Relaxed crystal structures

Ag3Sn4Se8 (C2/m), relaxed in r2SCAN+rVV10:
{"group": "C2/m", "cell": {"a": 11.267, "b": 11.316, "c": 7.931, "beta": 134.72}, "sites": [["Ag", "2a", 0, 0, 0], ["Ag", "4e", 0.25, 0.25, 0], ["Sn", "2b", 0, 0.5, 0], ["Sn", "2d", 0, 0.5, 0.5], ["Sn", "4f", 0.25, 0.25, 0.5], ["Se", "4g", 0, 0.2483, 0], ["Se", "4h", 0, 0.2565, 0.5], ["Se", "4i", 0.2471, 0, 0.4938], ["Se", "4i", 0.2597, 0, 0.0227]]}

Ag3Sn4Se8 (C2/m), relaxed in r2SCAN:
{"group": "C2/m", "cell": {"a": 11.322, "b": 11.398, "c": 7.977, "beta": 134.51}, "sites": [["Ag", "2a", 0, 0, 0], ["Ag", "4e", 0.25, 0.25, 0], ["Sn", "2b", 0, 0.5, 0], ["Sn", "2d", 0, 0.5, 0.5], ["Sn", "4f", 0.25, 0.25, 0.5], ["Se", "4g", 0, 0.2494, 0], ["Se", "4h", 0, 0.2585, 0.5], ["Se", "4i", 0.2498, 0, 0.4953], ["Se", "4i", 0.2629, 0, 0.0274]]}

PdSnSe2 (C2/m), relaxed in r2SCAN+rVV10:
{"group": "C2/m", "cell": {"a": 7.392, "b": 3.749, "c": 6.847, "beta": 102.93}, "sites": [["Pd", "2a", 0, 0, 0], ["Sn", "2c", 0, 0, 0.5], ["Se", "4i", 0.6288, 0, 0.2325]]}
